Relaxed crystal structures

FePt15Se16 (Fmm2), relaxed in r2SCAN:
{"group": "Fmm2", "cell": {"a": 12.918, "b": 14.663, "c": 14.581}, "sites": [["Fe", "4a", 0, 0, 0], ["Pt", "4a", 0, 0, 0.1807], ["Pt", "4a", 0, 0, 0.449], ["Pt", "4a", 0, 0, 0.6852], ["Pt", "8c", 0, 0.2494, 0.6997], ["Pt", "8c", 0, 0.2491, 0.9352], ["Pt", "16e", 0.2484, 0.1346, 0.567], ["Pt", "16e", 0.2498, 0.1178, 0.3178], ["Se", "16e", 0.1243, 0.124, 0.9436], ["Se", "16e", 0.1244, 0.1258, 0.442], ["Se", "16e", 0.1245, 0.1249, 0.6929], ["Se", "16e", 0.1257, 0.1268, 0.1914]]}

CoPt15Se16 (Fmmm), relaxed in r2SCAN:
{"group": "Fmmm", "cell": {"a": 12.855, "b": 14.622, "c": 14.65}, "sites": [["Co", "4a", 0, 0, 0], ["Pt", "4b", 0, 0, 0.5], ["Pt", "8c", 0, 0.25, 0.25], ["Pt", "8h", 0, 0.2479, 0], ["Pt", "8i", 0, 0, 0.2509], ["Pt", "32p", 0.2495, 0.124, 0.1247], ["Se", "16o", 0.1229, 0.1211, 0], ["Se", "16o", 0.125, 0.3743, 0], ["Se", "32p", 0.1253, 0.1251, 0.2503]]}

CoPt15Se16 (Fmmm), relaxed in r2SCANh:
{"group": "Fmmm", "cell": {"a": 12.801, "b": 14.615, "c": 14.639}, "sites": [["Co", "4a", 0, 0, 0], ["Pt", "4b", 0, 0, 0.5], ["Pt", "8c", 0, 0.25, 0.25], ["Pt", "8h", 0, 0.2482, 0], ["Pt", "8i", 0, 0, 0.2507], ["Pt", "32p", 0.2497, 0.1244, 0.1248], ["Se", "16o", 0.1233, 0.1217, 0], ["Se", "16o", 0.125, 0.3743, 0], ["Se", "32p", 0.1252, 0.1251, 0.2502]]}

MnPt15Se16 (Fmm2), relaxed in r2SCAN:
{"group": "Fmm2", "cell": {"a": 12.934, "b": 14.701, "c": 14.621}, "sites": [["Mn", "4a", 0, 0, 0], ["Pt", "4a", 0, 0, 0.1864], ["Pt", "4a", 0, 0, 0.4507], ["Pt", "4a", 0, 0, 0.6911], ["Pt", "8c", 0, 0.25, 0.44], ["Pt", "8c", 0, 0.2495, 0.7016], ["Pt", "16e", 0.2477, 0.1341, 0.5703], ["Pt", "16e", 0.2491, 0.1206, 0.3204], ["Se", "16e", 0.1245, 0.125, 0.6963], ["Se", "16e", 0.1242, 0.1257, 0.4451], ["Se", "16e", 0.1256, 0.1267, 0.1943], ["Se", "16e", 0.1265, 0.1266, 0.9463]]}

Pt15MoSe16 (Fmm2), relaxed in r2SCAN:
{"group": "Fmm2", "cell": {"a": 12.966, "b": 14.725, "c": 14.623}, "sites": [["Pt", "4a", 0, 0, 0], ["Pt", "4a", 0, 0, 0.2447], ["Pt", "4a", 0, 0, 0.5122], ["Pt", "8c", 0, 0.2486, 0.2545], ["Pt", "8c", 0, 0.25, 0.4939], ["Pt", "16e", 0.2469, 0.1339, 0.1242], ["Pt", "16e", 0.2479, 0.1221, 0.3748], ["Mo", "4a", 0, 0, 0.721], ["Se", "16e", 0.1236, 0.1251, 0.2496], ["Se", "16e", 0.1243, 0.1252, 0.9976], ["Se", "16e", 0.1251, 0.126, 0.5015], ["Se", "16e", 0.1292, 0.13, 0.7489]]}

Pt15VSe16 (Fmm2), relaxed in r2SCAN:
{"group": "Fmm2", "cell": {"a": 12.958, "b": 14.715, "c": 14.584}, "sites": [["Pt", "4a", 0, 0, 0], ["Pt", "4a", 0, 0, 0.2426], ["Pt", "4a", 0, 0, 0.5108], ["Pt", "8c", 0, 0.2494, 0.2539], ["Pt", "8c", 0, 0.25, 0.4917], ["Pt", "16e", 0.2468, 0.1346, 0.123], ["Pt", "16e", 0.2484, 0.1208, 0.373], ["V", "4a", 0, 0, 0.7149], ["Se", "16e", 0.1236, 0.1255, 0.2483], ["Se", "16e", 0.1242, 0.1253, 0.9962], ["Se", "16e", 0.1252, 0.1262, 0.5001], ["Se", "16e", 0.1278, 0.1283, 0.7468]]}

CuPt15Se16 (Fmmm), relaxed in r2SCAN:
{"group": "Fmmm", "cell": {"a": 12.873, "b": 14.664, "c": 14.666}, "sites": [["Cu", "4a", 0, 0, 0], ["Pt", "4b", 0, 0, 0.5], ["Pt", "8c", 0, 0.25, 0.25], ["Pt", "8h", 0, 0.2495, 0], ["Pt", "8i", 0, 0, 0.2511], ["Pt", "32p", 0.2498, 0.1251, 0.1249], ["Se", "16o", 0.1243, 0.1239, 0], ["Se", "16o", 0.1251, 0.3746, 0], ["Se", "32p", 0.1251, 0.1252, 0.2502]]}

NiPt15Se16 (Fmmm), relaxed in r2SCAN:
{"group": "Fmmm", "cell": {"a": 12.832, "b": 14.587, "c": 14.67}, "sites": [["Ni", "4a", 0, 0, 0], ["Pt", "4b", 0, 0, 0.5], ["Pt", "8c", 0, 0.25, 0.25], ["Pt", "8h", 0, 0.2472, 0], ["Pt", "8i", 0, 0, 0.253], ["Pt", "32p", 0.2488, 0.1231, 0.1247], ["Se", "16o", 0.122, 0.1193, 0], ["Se", "16o", 0.1255, 0.3742, 0], ["Se", "32p", 0.1254, 0.1249, 0.251]]}
